Relaxed crystal structures

Gd4PdO7 (P-1), relaxed in r2SCAN:
{"group": "P-1", "cell": {"a": 6.794, "b": 7.142, "c": 7.789, "alpha": 68.88, "beta": 71.65, "gamma": 84.32}, "sites": [["Gd", "2i", 0.2093, 0.603, 0.2685], ["Gd", "2i", 0.209, 0.6246, 0.786], ["Gd", "2i", 0.3352, 0.1736, 0.6203], ["Gd", "2i", 0.3658, 0.143, 0.1449], ["Pd", "1a", 0, 0, 0], ["Pd", "1b", 0, 0, 0.5], ["O", "2i", 0.0562, 0.9288, 0.2586], ["O", "2i", 0.152, 0.4118, 0.0969], ["O", "2i", 0.1576, 0.4615, 0.5995], ["O", "2i", 0.2623, 0.8548, 0.9143], ["O", "2i", 0.2987, 0.9283, 0.494], ["O", "2i", 0.4385, 0.344, 0.2978], ["O", "2i", 0.4916, 0.2094, 0.8252]]}
